Relaxed structures from a DFT study of these cases:
- solid Mo(C5H12N2S)(CO)5 (C5H12N2S has SMILES CN(C)C(=S)N(C)C); molecular crystal, 4 formula units per primitive cell
- gaseous Mo(C5H12N2S)(CO)5 (C5H12N2S has SMILES CN(C)C(=S)N(C)C); 4 formula units per primitive cell

They can include metastable forms, forms that only their symmetry keeps from distorting, and reference structures, such as a clean host or a free molecule. Many lattices were held, and may come from another functional.

The crystal (Mo(C5H12N2S)(CO)5), relaxed in rev-vdW-DF2 with the lattice free:
{"group": "P2_1/c", "cell": {"a": 9.776, "b": 10.623, "c": 14.335, "beta": 108.99}, "sites": [["C", "4e", 0.0206, 0.09, 0.8902], ["C", "4e", 0.0765, 0.1676, 0.3505], ["C", "4e", 0.1342, 0.2437, 0.0532], ["C", "4e", 0.2039, 0.6126, 0.0284], ["C", "4e", 0.2576, 0.7444, 0.9029], ["C", "4e", 0.2709, 0.1271, 0.8272], ["C", "4e", 0.3147, 0.0487, 0.0199], ["C", "4e", 0.3756, 0.0743, 0.301], ["C", "4e", 0.4201, 0.7046, 0.2066], ["C", "4e", 0.4563, 0.6652, 0.0464], ["H", "4e", 0.1253, 0.5695, 0.9628], ["H", "4e", 0.1452, 0.6775, 0.0619], ["H", "4e", 0.1664, 0.6955, 0.4041], ["H", "4e", 0.2178, 0.6777, 0.8407], ["H", "4e", 0.2552, 0.5381, 0.0813], ["H", "4e", 0.2912, 0.1341, 0.2511], ["H", "4e", 0.3323, 0.0275, 0.3535], ["H", "4e", 0.3436, 0.6974, 0.392], ["H", "4e", 0.3483, 0.7205, 0.6656], ["H", "4e", 0.3573, 0.6342, 0.232], ["H", "4e", 0.4081, 0.0028, 0.2566], ["H", "4e", 0.4994, 0.2467, 0.2281], ["Mo", "4e", 0.1982, 0.1926, 0.937], ["N", "4e", 0.3131, 0.6779, 0.9968], ["N", "4e", 0.4974, 0.6479, 0.1452], ["O", "4e", 0.0031, 0.594, 0.1988], ["O", "4e", 0.09, 0.5358, 0.6366], ["O", "4e", 0.095, 0.2331, 0.6198], ["O", "4e", 0.3145, 0.0832, 0.768], ["O", "4e", 0.3826, 0.5341, 0.5652], ["S", "4e", 0.4234, 0.1668, 0.5186]]}

A free molecule (10 C, 12 H, 1 Mo, 2 N, 5 O and 1 S atoms), relaxed in rev-vdW-DF2:
31
pbc="F F F"
H -0.955 -2.697 0.313
H -0.008 -3.604 1.54
H 0.417 -3.72 -0.197
H 2.937 -1.442 1.247
H 2.573 -3.177 1.056
H 2.068 -2.324 2.543
H 0.87 -0.182 2.614
H 1.046 1.568 2.329
H 2.504 0.534 2.417
H 1.72 1.227 -1.236
H 2.771 1.793 0.107
H 1.086 2.377 -0.021
O -3.94 -1.043 -0.264
O -1.416 2.207 1.478
O -4.337 3.127 -1.741
O -0.017 3.405 -2.706
O -2.545 0.09 -4.467
C -3.198 -0.271 -0.718
C -1.584 1.804 0.396
C -3.438 2.386 -1.651
C -0.682 2.559 -2.261
C -2.3 0.452 -3.391
S -0.109 -0.748 -1.367
C 0.757 -0.736 0.102
N 0.934 -1.904 0.783
N 1.33 0.376 0.638
C 0.045 -3.046 0.593
C 2.194 -2.221 1.453
C 1.454 0.576 2.08
C 1.744 1.508 -0.178
Mo -1.92 1.127 -1.49

A free molecule (10 C, 12 H, 1 Mo, 2 N, 5 O and 1 S atoms), relaxed in rev-vdW-DF2:
31
pbc="F F F"
H -0.498 -1.869 2.926
H 0.438 -0.496 3.6
H 0.958 -1.255 2.071
H -2.506 1.101 2.115
H -1.965 0.25 3.589
H -2.78 -0.663 2.289
H -2.368 0.381 -1.525
H -3.327 0.935 -0.121
H -2.358 -0.574 -0.023
H -0.111 2.955 -0.302
H -1.819 2.987 -0.858
H -0.582 2.109 -1.804
O -0.326 -2.642 -0.386
O -0.094 0.311 -3.648
O 2.944 -2.639 -3.613
O 4.048 1.602 -2.352
O 4.147 -2.045 0.497
C 0.531 -1.941 -0.756
C 0.634 0.025 -2.782
C 2.575 -1.897 -2.789
C 3.302 0.787 -1.997
C 3.354 -1.506 -0.157
S 1.393 0.917 0.672
C -0.292 0.663 0.867
N -0.764 -0.062 1.911
N -1.208 1.194 0.012
C 0.088 -0.973 2.67
C -2.083 0.166 2.497
C -2.387 0.445 -0.425
C -0.905 2.377 -0.786
Mo 1.959 -0.645 -1.393
